Relaxed crystal structures

GdCo3B2 (P6/mmm), relaxed in PBE:
{"group": "P6/mmm", "cell": {"a": 5.038, "c": 2.996}, "sites": [["Gd", "1a", 0, 0, 0], ["Co", "3g", 0.5, 0, 0.5], ["B", "2c", "1/3", "2/3", 0]]}

TaBe3B2 (P6/mmm), relaxed in PBE:
{"group": "P6/mmm", "cell": {"a": 4.308, "c": 3.182}, "sites": [["Ta", "1a", 0, 0, 0], ["Be", "3g", 0.5, 0, 0.5], ["B", "2c", "1/3", "2/3", 0]]}
